Relaxed point defects in Ga3STe2 (C2/m)

Each is one defect in a periodic cell, named by the atoms that it adds and removes. Nearby atoms may have rearranged, and its site needn't be the most stable one. Unless it was free, the lattice is the bulk crystal's, which may come from another functional.

S in place of one Ga atom (Ga23S9Te16, charge -4, atomic moments summing to 0.6 μB), loosely relaxed in r2SCAN+rVV10:
48
Lattice="-5.6042 -5.8706 8.3046 -5.6042 5.8706 8.3046 -7.9392 -5.8706 -8.4878" pbc="T T T"
Te -6.635 -3.745 -5.405
Te -11.244 -3.974 -2.59
Te -7.881 -1.992 -2.554
Te -11.402 -7.97 -2.546
S -7.949 -5.906 -2.258
Ga -10.241 -1.803 -1.362
Ga -10.131 -6.017 -1.295
Ga -6.825 -4.078 -1.296
Ga -3.402 -1.819 -1.187
S -13.186 -10.729 -0.15
Ga -10.32 -5.896 1.115
Ga -6.722 -4.046 1.114
Ga -10.285 -1.714 1.064
Ga -6.866 -0.011 1.067
Ga -13.366 -3.917 1.16
Ga -3.241 -1.738 1.227
Ga -13.261 -7.802 1.255
S -8.972 -0.026 2.102
S -12.363 -5.769 2.204
Te -9.113 -3.837 2.227
Te -12.515 -1.796 2.33
S -2.34 -0.002 2.314
Te -8.958 -7.793 2.413
Te -5.652 -1.981 2.358
Te -6.904 -4.038 5.16
S -16.716 -5.913 5.644
Te -10.043 -1.975 5.76
Te -6.711 3.742 5.772
Te -13.577 -3.897 5.861
Te -10.027 1.934 5.861
S -10.113 -5.905 6.059
S -6.674 -0.017 6.23
Ga -8.854 -4.082 6.949
Ga -12.274 -5.832 6.981
Ga -12.411 -1.875 6.988
Ga -8.784 -0.056 7.123
Ga -5.619 1.761 7.235
Ga -16.599 -4.212 7.345
Ga -5.862 -2.291 7.322
Ga -8.697 -4.132 9.407
Ga -12.291 -1.797 9.389
Ga -9.005 -0.047 9.52
Ga -15.797 -4.038 9.635
S -11.189 0.009 10.421
Te -11.176 -3.888 10.554
Te -7.843 -2.027 10.831
Te -7.852 1.989 10.779
Ga -11.059 0.055 14.67

One interstitial Ga atom (Ga55S18Te36, charge +1), relaxed in r2SCAN+rVV10:
109
Lattice="-2.2183 11.7412 8.3504 4.5534 -11.7412 8.442 12.3759 5.8706 -8.213" pbc="T T T"
Ga 12.255 5.881 -6.989
S 10.116 5.903 -6.011
Te 5.669 1.951 -2.448
Te 12.462 1.963 -2.36
Te 9.068 3.919 -2.406
Te 9.073 7.818 -2.387
S 9.034 -0.003 -2.082
S 12.427 5.864 -2.012
Ga 3.338 1.849 -1.16
Ga 6.721 4.023 -1.163
Ga 10.117 -1.851 -1.124
Ga 6.886 -0.01 -1.138
Ga 10.118 1.845 -1.119
Ga 10.286 5.861 -1.056
Ga 6.79 7.624 -1.057
Ga 10.12 9.889 -1.069
Ga 10.122 13.591 -1.068
Ga 13.652 0.01 -1.015
Ga 13.507 4.024 -1.028
Ga 3.414 -1.85 1.26
Ga 10.198 -1.89 1.293
Ga 6.612 -0.001 1.262
Ga 3.416 1.851 1.263
Ga 10.197 1.891 1.299
Ga 6.751 4.11 1.257
Ga 3.246 5.878 1.258
Ga 6.653 11.749 1.339
Ga 13.583 -4.017 1.411
Ga 13.44 0.009 1.4
Ga 13.584 4.022 1.396
Ga 10.03 5.871 1.351
Ga 6.815 7.715 1.363
Ga 10.196 9.89 1.355
Ga 10.196 13.589 1.357
S 4.494 -0.001 2.248
S 1.106 5.876 2.213
S 11.227 0 2.306
S 7.888 5.858 2.323
S 4.502 11.742 2.271
S 11.264 11.737 2.339
Te 1.085 -1.96 2.541
Te 7.822 -2.019 2.525
Te 1.089 1.968 2.543
Te 7.82 2.008 2.534
Te 4.455 -3.93 2.569
Te 4.462 3.921 2.582
Te 4.464 7.826 2.596
Te 7.868 9.787 2.649
Te 7.866 13.71 2.645
Te 11.236 -3.908 2.672
Te 14.623 -1.949 2.732
Te 14.626 1.964 2.73
Te 11.244 3.907 2.672
Te 11.246 7.824 2.67
Ga 9.162 0.001 4.264
Te 3.469 -1.961 5.91
Te 3.468 1.95 5.904
Te 0.07 3.906 5.864
Te 0.076 7.828 5.867
Te 6.851 7.81 5.942
Te 3.454 9.773 5.901
Te 6.847 -7.823 5.967
Te 6.841 -3.906 5.965
Te 6.856 3.91 5.963
Te 10.249 9.786 6.001
Te 10.267 -2.009 6.122
Te 10.271 2.017 6.125
Te 13.639 3.931 6.063
Te 13.627 7.84 6.051
S 3.424 5.837 6.207
S 3.429 -5.868 6.258
S 10.199 -5.861 6.322
S 6.859 0.002 6.302
S 10.221 5.89 6.343
S 13.598 -0.001 6.386
Ga 4.51 -7.712 7.24
Ga 4.504 -4.023 7.241
Ga 4.668 -0.003 7.233
Ga 1.127 1.844 7.181
Ga 4.509 4.014 7.226
Ga 1.286 5.86 7.184
Ga 4.499 7.684 7.179
Ga 1.123 9.892 7.187
Ga 8.054 -5.866 7.293
Ga 7.876 -1.872 7.325
Ga 7.882 1.874 7.326
Ga 8.071 5.869 7.289
Ga 11.297 7.733 7.334
Ga 11.487 0.001 7.386
Ga 11.354 4.128 7.387
Ga 4.44 -0.004 9.648
Ga 1.206 1.845 9.606
Ga 1.03 5.855 9.591
Ga 4.527 7.617 9.599
Ga 4.587 -7.712 9.665
Ga 4.587 -4.023 9.666
Ga 7.966 -1.842 9.746
Ga 7.973 1.846 9.743
Ga 4.582 4.005 9.654
Ga 7.809 5.872 9.693
Ga 11.379 4.057 9.807
S 2.286 -0.002 10.585
S 5.659 5.852 10.639
Te 2.247 3.907 10.929
Te 5.626 -1.96 10.998
Te 5.631 1.955 10.99
Te 9.022 3.924 11.033
S 4.606 0.002 14.647
Ga 2.464 0.02 15.606
